Relaxed structures: Rh6CuAl5

One point defect at a time was put into Rh6CuAl5: Rh-on-Al antisite (site 1 of 3); Cu-on-Rh antisite (next to 6 Al and 2 Cu). The perfect cell has 36 atoms. Its lattice was held, and the atoms relaxed.

Rh6CuAl5 (C2/m), relaxed in r2SCAN:
{"group": "C2/m", "cell": {"a": 4.197, "b": 12.596, "c": 5.942, "beta": 90.0}, "sites": [["Al", "2d", 0, 0.5, 0.5], ["Al", "4g", 0, 0.163, 0], ["Al", "4h", 0, 0.1671, 0.5], ["Cu", "2b", 0, 0.5, 0], ["Rh", "4i", 0.0002, 0, 0.2541], ["Rh", "8j", 0, 0.3317, 0.2501]]}

Rh6CuAl5 (C2/m), relaxed in PBEsol:
{"group": "C2/m", "cell": {"a": 4.188, "b": 12.567, "c": 5.929, "beta": 90.0}, "sites": [["Al", "2d", 0, 0.5, 0.5], ["Al", "4g", 0, 0.1628, 0], ["Al", "4h", 0, 0.1671, 0.5], ["Cu", "2b", 0, 0.5, 0], ["Rh", "4i", 0.0002, 0, 0.7461], ["Rh", "8j", 0, 0.3318, 0.7502]]}

A neutral Rh-on-Al antisite (site 1 of 3) in Rh6CuAl5 (C2/m), 36-atom cell, relaxed in r2SCAN:
{"group": "C2/m", "cell": {"a": 12.591, "b": 12.596, "c": 7.275, "beta": 125.24}, "sites": [["Al", "4g", 0, 0.3362, 0], ["Al", "4h", 0, 0.1664, 0.5], ["Al", "4i", 0.1651, 0, 0.4997], ["Al", "8j", 0.1646, 0.3339, 0.5002], ["Al", "8j", 0.167, 0.1625, 0.0007], ["Cu", "2a", 0, 0, 0], ["Cu", "4i", 0.1643, 0.5, 0.9914], ["Rh", "2d", 0, 0.5, 0.5], ["Rh", "4i", 0.0827, 0, 0.7467], ["Rh", "4i", 0.0871, 0.5, 0.2506], ["Rh", "4i", 0.2477, 0, 0.2529], ["Rh", "8j", 0.0836, 0.1681, 0.2504], ["Rh", "8j", 0.0845, 0.3287, 0.7538], ["Rh", "8j", 0.2498, 0.1677, 0.7484]]}

A neutral Rh-on-Al antisite (site 1 of 3) in Rh6CuAl5 (C2/m), 36-atom cell, relaxed in PBEsol:
{"group": "C2/m", "cell": {"a": 12.563, "b": 12.567, "c": 7.259, "beta": 125.23}, "sites": [["Al", "4g", 0, 0.3363, 0], ["Al", "4h", 0, 0.1664, 0.5], ["Al", "4i", 0.165, 0, 0.4997], ["Al", "8j", 0.1644, 0.3342, 0.5002], ["Al", "8j", 0.167, 0.1623, 0.0007], ["Cu", "2a", 0, 0, 0], ["Cu", "4i", 0.164, 0.5, 0.9908], ["Rh", "2d", 0, 0.5, 0.5], ["Rh", "4i", 0.0829, 0, 0.7471], ["Rh", "4i", 0.087, 0.5, 0.2504], ["Rh", "4i", 0.2478, 0, 0.2529], ["Rh", "8j", 0.0836, 0.168, 0.2503], ["Rh", "8j", 0.0845, 0.3289, 0.7538], ["Rh", "8j", 0.25, 0.1675, 0.7488]]}

A neutral Cu-on-Rh antisite (next to 6 Al and 2 Cu) in Rh6CuAl5 (C2/m), 36-atom cell, relaxed in r2SCAN:
36
Lattice="-4.1971 0 5.942 6.2957 -6.2979 0 6.2957 6.2979 0" pbc="T T T"
Al 8.393 -2.052 0.001
Cu 2.07 0 0.018
Al 8.393 2.052 0.001
Cu 10.541 0 0.05
Rh 4.219 -4.188 1.495
Rh 2.073 -2.101 1.487
Rh 6.294 -2.12 1.485
Cu 0.012 0 1.482
Rh 4.19 0 1.505
Rh 8.395 0 1.509
Rh 2.073 2.101 1.487
Rh 6.294 2.12 1.485
Rh 4.219 4.188 1.495
Al 2.096 -4.191 2.968
Al 6.294 -4.159 2.981
Al 4.2 -2.102 2.973
Al 2.137 0 2.991
Al 6.295 0 2.97
Al 10.457 0 2.982
Al 4.2 2.102 2.973
Al 2.096 4.191 2.968
Al 6.294 4.159 2.981
Rh 2.096 -2.113 4.44
Rh -0.008 0 4.357
Rh 4.217 0 4.446
Rh 2.096 2.113 4.44
Rh 4.198 -4.182 4.453
Rh 6.298 -2.11 4.472
Rh 8.388 0 4.456
Rh 6.298 2.11 4.472
Rh 4.198 4.182 4.453
Al 2.099 -4.212 5.925
Al -0.001 -2.042 5.935
Cu 2.085 0 5.93
Al -0.001 2.042 5.935
Al 2.099 4.212 5.925

A neutral Cu-on-Rh antisite (next to 6 Al and 2 Cu) in Rh6CuAl5 (C2/m), 36-atom cell, relaxed in PBEsol:
36
Lattice="-4.1876 0 5.9291 6.2814 -6.2833 0 6.2814 6.2833 0" pbc="T T T"
Al 8.374 -2.046 0.001
Cu 2.065 0 0.017
Cu 10.518 0 0.05
Al 8.374 2.046 0.001
Rh 4.208 -4.177 1.49
Rh 2.07 -2.095 1.483
Rh 6.28 -2.114 1.479
Cu 0.014 0 1.481
Rh 4.179 0 1.502
Rh 8.376 0 1.503
Rh 2.07 2.095 1.483
Rh 6.28 2.114 1.479
Rh 4.208 4.177 1.49
Al 2.091 -4.182 2.962
Al 6.28 -4.151 2.975
Al 4.19 -2.096 2.968
Al 2.13 0 2.986
Al 6.28 0 2.962
Al 10.436 0 2.972
Al 4.19 2.096 2.968
Al 2.091 4.182 2.962
Al 6.28 4.151 2.975
Rh 4.188 -4.175 4.445
Rh 2.091 -2.107 4.432
Rh -0.009 0 4.351
Rh 4.208 0 4.438
Rh 8.369 0 4.444
Rh 2.091 2.107 4.432
Rh 4.188 4.175 4.445
Rh 6.284 -2.103 4.464
Rh 6.284 2.103 4.464
Al 2.094 -4.209 5.913
Al -0.001 -2.034 5.922
Cu 2.081 0 5.918
Al -0.001 2.034 5.922
Al 2.094 4.209 5.913
